Relaxed structures from a DFT study of the N-terminated rock-salt TaN(111) / bcc Mo(110) junction

They can include metastable forms and reference structures, such as a clean host or a free molecule. Learned potentials proposed many of the starting structures, and made any amorphous part.

The stack (30 Mo, 20 N and 20 Ta atoms), relaxed in r2SCAN under constraints:
70
Lattice="5.421 0 0 -2.7105 7.745 0 0 0 33" pbc="T T F"
Ta 1.861 0 6.5
Ta 4.571 1.549 6.5
Ta 1.861 3.098 6.5
Ta -0.85 4.647 6.5
Ta 1.861 6.196 6.5
N 3.661 0 7.766
N 0.95 1.549 7.766
N 3.661 3.098 7.766
N 0.95 4.647 7.766
N -1.76 6.196 7.766
Ta 0.04 0 9.033
Ta 2.751 1.549 9.033
Ta 0.04 3.098 9.033
Ta 2.751 4.647 9.033
Ta 0.04 6.196 9.033
N -0.931 4.607 10.246
N -0.851 7.69 10.24
N 4.401 1.563 10.315
N 1.93 3.203 10.318
N 1.985 6.216 10.32
Ta 0.903 1.565 11.311
Ta 0.868 4.772 11.537
Ta 0.883 7.633 11.62
Ta -1.614 6.189 11.684
Ta 3.719 3.183 11.773
N 2.663 1.568 12.65
N 0.053 0.015 12.774
N 0.268 3.083 12.772
N 2.642 4.768 12.896
N 0.272 6.135 13.048
Ta 1.97 0.052 14.034
Ta 4.534 1.607 13.97
Ta -0.84 4.594 14.04
Ta 2.014 3.01 14.162
Ta 1.939 6.071 14.576
N 0.939 1.502 15.04
N 3.733 0.086 15.212
N -1.515 6.257 15.2
N 0.874 4.441 15.28
N 3.771 3.099 15.418
Mo 0.268 6.727 16.94
Mo 3.918 1.5 16.959
Mo -0.535 4.036 17.02
Mo 2.106 4.057 16.96
Mo 1.173 1.469 17.071
Mo 3.043 6.57 17.123
Mo 2.151 0.182 19.199
Mo 4.827 0.185 19.242
Mo 0.317 2.774 19.194
Mo 3.034 2.77 19.229
Mo -1.478 5.334 19.203
Mo 1.217 5.361 19.207
Mo 3.935 1.482 21.441
Mo 2.125 4.055 21.44
Mo 0.314 6.637 21.445
Mo 3.035 6.652 21.443
Mo 1.224 1.477 21.464
Mo -0.581 4.061 21.45
Mo 2.126 0.187 23.68
Mo 4.836 0.187 23.68
Mo 0.319 2.769 23.68
Mo 3.029 2.769 23.68
Mo -1.488 5.35 23.68
Mo 1.222 5.35 23.68
Mo 1.222 1.478 25.912
Mo 3.933 1.478 25.912
Mo -0.585 4.06 25.912
Mo 2.126 4.06 25.912
Mo 0.319 6.641 25.912
Mo 3.029 6.641 25.912

The stack (30 Mo, 20 N and 20 Ta atoms), relaxed in r2SCAN under constraints:
70
Lattice="5.421 0 0 -2.7105 7.745 0 0 0 33" pbc="T T F"
Ta 1.861 0 6.5
Ta 4.571 1.549 6.5
Ta 1.861 3.098 6.5
Ta -0.85 4.647 6.5
Ta 1.861 6.196 6.5
N 3.661 0 7.766
N 0.95 1.549 7.766
N 3.661 3.098 7.766
N 0.95 4.647 7.766
N -1.76 6.196 7.766
Ta 0.04 0 9.033
Ta 2.751 1.549 9.033
Ta 0.04 3.098 9.033
Ta 2.751 4.647 9.033
Ta 0.04 6.196 9.033
N 4.483 1.513 10.245
N -0.912 4.742 10.248
N 1.992 0.019 10.304
N 1.986 3.096 10.318
N 1.739 6.136 10.253
Ta 0.914 1.545 11.498
Ta -1.896 6.331 11.499
Ta 3.912 3.139 11.598
Ta 0.883 4.543 11.575
Ta 1.131 7.724 11.693
N 2.779 4.578 12.721
N -0.024 6.281 12.657
N 2.813 1.597 12.785
N 0.223 0.131 13
N 0.189 2.885 12.982
Ta -0.674 4.673 13.934
Ta 1.913 6.124 13.957
Ta -0.631 7.716 14.218
Ta 1.894 2.914 14.336
Ta 4.472 1.393 14.42
N 3.756 3.235 14.974
N -1.7 6.086 15.022
N 0.997 4.598 15.212
N 0.929 1.403 15.437
N 1.199 7.367 15.544
Mo 2.46 0.684 16.831
Mo 0.784 3.212 16.929
Mo 3.462 3.192 17.021
Mo -1.264 5.815 17.019
Mo 1.579 5.788 16.963
Mo 5.159 0.627 17.077
Mo 1.611 1.914 19.214
Mo 4.315 1.89 19.178
Mo -0.199 4.491 19.192
Mo 2.493 4.481 19.229
Mo -2.017 7.08 19.19
Mo 0.678 7.057 19.196
Mo 2.498 0.629 21.429
Mo 5.201 0.624 21.435
Mo 0.681 3.203 21.423
Mo 3.4 3.216 21.44
Mo -1.116 5.783 21.438
Mo 1.594 5.787 21.429
Mo 1.593 1.914 23.664
Mo 4.304 1.914 23.664
Mo -0.214 4.496 23.664
Mo 2.497 4.496 23.664
Mo -2.021 7.078 23.664
Mo 0.69 7.078 23.664
Mo -0.214 0.623 25.896
Mo 2.497 0.623 25.896
Mo 0.69 3.205 25.896
Mo 3.4 3.205 25.896
Mo -1.117 5.787 25.896
Mo 1.593 5.787 25.896

The stack (30 Mo, 20 N and 20 Ta atoms), relaxed in r2SCAN under constraints:
70
Lattice="5.421 0 0 -2.7105 7.745 0 0 0 33" pbc="T T F"
Ta 1.861 0 6.5
Ta 4.571 1.549 6.5
Ta 1.861 3.098 6.5
Ta -0.85 4.647 6.5
Ta 1.861 6.196 6.5
N 3.661 0 7.766
N 0.95 1.549 7.766
N 3.661 3.098 7.766
N 0.95 4.647 7.766
N -1.76 6.196 7.766
Ta 0.04 0 9.033
Ta 2.751 1.549 9.033
Ta 0.04 3.098 9.033
Ta 2.751 4.647 9.033
Ta 0.04 6.196 9.033
N 4.471 1.489 10.227
N 2.006 3.102 10.275
N -0.98 4.674 10.259
N 1.907 6.254 10.344
N -0.857 7.723 10.314
Ta 0.869 1.685 11.441
Ta 0.895 4.574 11.411
Ta 3.631 0.1 11.716
Ta 3.76 3.042 11.658
Ta -1.661 6.173 11.753
N 0.135 0.053 12.754
N 2.576 1.71 12.82
N 2.664 4.532 12.785
N 0.307 6.133 12.798
N 0.174 3.144 12.894
Ta 4.545 1.498 13.989
Ta -0.837 4.763 13.991
Ta 2.04 0.014 14.065
Ta 2.081 6.199 14.146
Ta 1.966 3.094 14.453
N 0.919 1.486 15.04
N 0.973 4.704 15.077
N 3.888 3.142 15.207
N 3.744 0.044 15.4
N -1.543 6.207 15.422
Mo 3.458 1.868 16.92
Mo -1.297 4.491 16.932
Mo 2.401 7.027 16.939
Mo 0.764 1.859 17.042
Mo 1.472 4.48 17.04
Mo -0.292 7.056 17.039
Mo 1.556 0.577 19.171
Mo 4.262 0.592 19.211
Mo -0.277 3.168 19.195
Mo 2.461 3.16 19.21
Mo 3.326 5.748 19.227
Mo 0.607 5.762 19.184
Mo 0.632 1.882 21.443
Mo 3.339 1.872 21.423
Mo 1.528 4.446 21.441
Mo -1.175 4.455 21.422
Mo -0.272 7.036 21.437
Mo 2.442 7.037 21.42
Mo 1.534 0.578 23.664
Mo 4.244 0.578 23.664
Mo -0.273 3.16 23.664
Mo 2.437 3.16 23.664
Mo 0.63 5.742 23.664
Mo 3.341 5.742 23.664
Mo 0.63 1.869 25.896
Mo 3.341 1.869 25.896
Mo -1.177 4.451 25.896
Mo 1.534 4.451 25.896
Mo -0.273 7.033 25.896
Mo 2.437 7.033 25.896

One of the parted halves (20 N and 20 Ta atoms), relaxed in r2SCAN with the first 15 atoms held:
40
Lattice="5.421 0 0 -2.7105 7.745 0 0 0 33" pbc="T T F"
Ta 1.861 0 6.5
Ta 4.571 1.549 6.5
Ta 1.861 3.098 6.5
Ta -0.85 4.647 6.5
Ta 1.861 6.196 6.5
N 3.661 0 7.766
N 0.95 1.549 7.766
N 3.661 3.098 7.766
N 0.95 4.647 7.766
N -1.76 6.196 7.766
Ta 0.04 0 9.033
Ta 2.751 1.549 9.033
Ta 0.04 3.098 9.033
Ta 2.751 4.647 9.033
Ta 0.04 6.196 9.033
N -0.855 4.651 10.184
N 4.684 1.587 10.291
N 1.752 3.242 10.298
N -0.958 7.595 10.269
N 1.878 6.147 10.35
Ta 3.61 0.116 11.413
Ta 1.151 1.524 11.459
Ta 3.614 3.116 11.477
Ta 0.745 4.692 11.695
Ta -1.707 6.05 11.684
N 0.078 0.002 12.754
N 0.069 2.954 12.791
N 0.152 6.388 12.845
N 2.795 1.588 12.855
N 2.559 4.582 12.855
Ta -0.898 4.688 13.94
Ta -0.906 7.604 14.221
Ta 4.54 1.566 14.274
Ta 1.757 6.115 14.309
Ta 1.847 3.077 14.35
N 3.639 0.021 15.097
N 0.926 1.504 15.083
N 3.628 3.064 15.099
N 0.895 4.593 15.133
N -1.86 6.205 15.124

One of the parted halves (30 Mo atoms), relaxed in r2SCAN with the first 12 atoms held:
30
Lattice="5.421 0 0 -2.7105 7.745 0 0 0 33" pbc="T T F"
Mo 1.593 1.914 23.664
Mo 4.304 1.914 23.664
Mo -0.214 4.496 23.664
Mo 2.497 4.496 23.664
Mo -2.021 7.078 23.664
Mo 0.69 7.078 23.664
Mo -0.214 0.623 25.896
Mo 2.497 0.623 25.896
Mo 0.69 3.205 25.896
Mo 3.4 3.205 25.896
Mo -1.117 5.787 25.896
Mo 1.593 5.787 25.896
Mo -0.216 0.625 17.063
Mo 2.496 0.625 17.064
Mo 0.688 3.206 17.064
Mo 3.398 3.207 17.064
Mo -1.118 5.788 17.063
Mo 1.592 5.788 17.064
Mo 1.592 1.915 19.188
Mo 4.303 1.915 19.189
Mo -0.215 4.496 19.188
Mo 2.496 4.496 19.189
Mo -2.022 7.078 19.188
Mo 0.689 7.078 19.188
Mo -0.214 0.624 21.433
Mo 2.496 0.624 21.432
Mo 0.689 3.205 21.432
Mo 3.4 3.205 21.433
Mo -1.118 5.787 21.432
Mo 1.593 5.787 21.432
